Relaxed structures: TiAl(101) on TiAl-ended Ti3AlC(001) (antiperovskite structure)

The metal film is strained to fit the substrate, and the learned potential PET-MAD placed it. DFT then relaxed the substrate's upper half and the film's two nearest planes, with the rest of the film rigid.

The substrate's slab alone (10 Al, 10 C and 30 Ti atoms), relaxed in r2SCAN+rVV10:
50
Lattice="4.1604 4.1604 0 -8.3208 12.4811 0 0 0 26.6859" pbc="T T F"
C 2.081 2.081 5.5
C -2.08 6.241 5.5
C 2.08 6.241 5.5
C -6.24 10.401 5.5
C -2.08 10.401 5.5
Ti 0 2.08 5.815
Ti -2.08 4.16 5.813
Ti 2.08 4.16 5.813
Ti -4.16 6.241 5.815
Ti 0 6.241 5.815
Ti -2.08 8.321 5.813
Ti -4.16 10.401 5.815
Ti -6.241 12.481 5.813
Ti -2.08 12.481 5.813
Ti -4.16 14.561 5.815
Al 0 0 7.747
Ti 2.08 2.08 7.747
Al 0 4.16 7.747
Ti -2.08 6.241 7.747
Ti 2.08 6.241 7.747
Al -4.16 8.321 7.747
Al 0 8.321 7.747
Ti -6.241 10.401 7.747
Ti -2.08 10.401 7.747
Al -4.16 12.481 7.747
Ti 0 2.08 9.827
C 2.08 2.08 9.827
Ti -2.08 4.16 9.827
Ti 2.08 4.16 9.827
Ti -4.16 6.241 9.827
C -2.08 6.241 9.827
Ti 0 6.241 9.827
C 2.08 6.241 9.827
Ti -2.08 8.321 9.827
C -6.241 10.401 9.827
Ti -4.16 10.401 9.827
C -2.08 10.401 9.827
Ti -6.241 12.481 9.827
Ti -2.08 12.481 9.827
Ti -4.16 14.561 9.827
Al 0 0 11.765
Al 0 4.16 11.765
Al -4.16 8.321 11.765
Al 0 8.321 11.765
Al -4.16 12.481 11.765
Ti 2.08 2.08 11.875
Ti -2.081 6.241 11.875
Ti 2.08 6.241 11.875
Ti -6.241 10.401 11.875
Ti -2.081 10.401 11.875

The strained film alone (24 Al and 24 Ti atoms), relaxed in r2SCAN+rVV10:
48
Lattice="4.1604 4.1604 0 -8.3208 12.4811 0 0 0 26.6859" pbc="T T F"
Al 0.427 3.839 14.163
Al -2.346 4.532 14.163
Al -0.96 9.386 14.163
Al -3.733 10.079 14.163
Al -6.507 10.773 14.163
Al -5.12 15.627 14.163
Ti 2.486 5.904 14.271
Ti -0.287 6.597 14.271
Ti -3.061 7.291 14.271
Ti -1.674 12.144 14.271
Ti -4.448 12.838 14.271
Ti -7.221 13.531 14.271
Ti 1.586 2.552 16.497
Ti -1.188 3.245 16.497
Al 3.662 4.635 16.48
Al 0.888 5.329 16.48
Al -1.886 6.022 16.48
Ti 0.199 8.099 16.497
Ti -2.574 8.792 16.497
Ti -5.348 9.486 16.497
Al -0.499 10.876 16.48
Al -3.272 11.569 16.48
Al -6.046 12.263 16.48
Ti -3.961 14.34 16.497
Al -0.012 2.003 18.767
Ti 2.068 4.083 18.767
Ti -0.706 4.777 18.767
Ti -3.479 5.47 18.767
Al 1.375 6.857 18.767
Al -1.399 7.55 18.767
Al -4.172 8.244 18.767
Ti -2.092 10.324 18.767
Ti -4.866 11.017 18.767
Ti -7.639 11.711 18.767
Al -2.786 13.098 18.767
Al -5.559 13.791 18.767
Al 0.437 3.574 21.075
Al -2.337 4.267 21.075
Ti 2.517 5.654 21.075
Ti -0.257 6.348 21.075
Ti -3.03 7.041 21.075
Al -0.95 9.121 21.075
Al -3.724 9.815 21.075
Al -6.497 10.508 21.075
Ti -1.644 11.895 21.075
Ti -4.417 12.588 21.075
Ti -7.191 13.282 21.075
Al -5.111 15.362 21.075
